Relaxed structures: Amm2 BaTiO3(010) on F-43m ZnSe(110)

1 cell of BaTiO3(010) on 1 of ZnSe(110), with [100] along [1-10]; the film is strained by +0.5% and −0.7% in the plane and +0.5% along its normal. The learned potential PET-MAD placed the film on the substrate, for up to three pairs of terminations. DFT then relaxed up to 6 Å on each side of the interface, with the rest of the substrate held and the rest of the film rigid, and the same atoms of each slab alone.

The interface (7 Ba, 21 O, 10 Se, 7 Ti and 10 Zn atoms), relaxed in r2SCAN+rVV10:
55
Lattice="3.9914 0 0 0 5.6447 0 0 0 53.76" pbc="T T F"
Se 3.988 4.357 7.228
Zn 1.991 3.236 7.861
Zn 0.001 5.633 9.297
Se 1.995 1.408 9.398
Zn 1.997 2.833 11.397
Se 0.001 4.252 11.353
Zn 0 0 13.367
Se 1.996 1.411 13.367
Zn 1.996 2.822 15.362
Se 0 4.234 15.362
Zn 0 0 17.358
Se 1.996 1.411 17.358
Zn 1.996 2.822 19.354
Se 0 4.234 19.354
Se 2.001 1.405 21.341
Zn 0.005 5.642 21.351
Zn 2.006 2.799 23.343
Se 0.01 4.218 23.345
Zn 0.013 0.048 25.26
Se 2.009 1.466 25.36
O 3.97 4.766 27.043
Ba 1.924 3.242 28.058
Ti 3.869 0.226 28.469
O 1.99 0.455 28.475
O 3.972 1.933 29.616
O 3.956 4.654 29.793
Ti 3.856 3.076 31.101
O 1.993 3.207 31.128
Ba 1.921 0.341 31.186
O 3.949 1.802 32.492
O 3.946 4.628 32.6
Ti 3.938 0.233 33.974
O 1.942 0.392 33.972
Ba 1.942 3.139 33.973
O 3.937 1.844 35.413
O 3.938 4.667 35.378
Ba 1.942 0.316 36.821
Ti 3.938 3.055 36.821
O 1.942 3.215 36.82
O 3.938 1.845 38.226
O 3.937 4.666 38.261
Ti 3.938 0.233 39.669
O 1.942 0.392 39.667
Ba 1.942 3.139 39.668
O 3.937 1.844 41.108
O 3.938 4.667 41.073
Ba 1.945 0.348 42.473
Ti 3.946 3.07 42.533
O 1.938 3.218 42.525
O 3.936 4.665 43.846
O 3.935 1.914 43.984
Ti 3.947 0.133 45.265
O 1.937 0.504 45.347
Ba 1.946 3.175 45.47
O 3.937 4.572 46.514

The strained slab of Amm2 BaTiO3(010) alone (7 Ba, 21 O and 7 Ti atoms), relaxed in r2SCAN+rVV10:
35
Lattice="3.9914 0 0 0 5.6447 0 0 0 33.6" pbc="T T F"
O 3.952 4.537 7.12
Ba 1.947 3.156 8.16
O 1.962 0.467 8.288
Ti 3.942 0.108 8.362
O 3.959 1.89 9.623
O 3.96 4.64 9.786
Ba 1.94 0.32 11.142
Ti 3.882 3.042 11.088
O 1.988 3.188 11.091
O 3.955 1.781 12.475
O 3.953 4.607 12.58
Ti 3.948 0.214 13.953
O 1.951 0.373 13.951
Ba 1.952 3.119 13.952
O 3.946 1.824 15.392
O 3.948 4.648 15.357
Ba 1.952 0.297 16.799
Ti 3.948 3.036 16.8
O 1.951 3.195 16.798
O 3.948 1.826 18.204
O 3.946 4.647 18.239
Ti 3.948 0.214 19.648
O 1.951 0.373 19.646
Ba 1.952 3.119 19.647
O 3.946 1.824 21.087
O 3.948 4.648 21.052
Ba 1.954 0.329 22.451
Ti 3.956 3.051 22.512
O 1.947 3.198 22.504
O 3.946 4.645 23.824
O 3.945 1.895 23.963
Ti 3.956 0.114 25.243
O 1.947 0.484 25.325
Ba 1.956 3.156 25.448
O 3.947 4.553 26.493
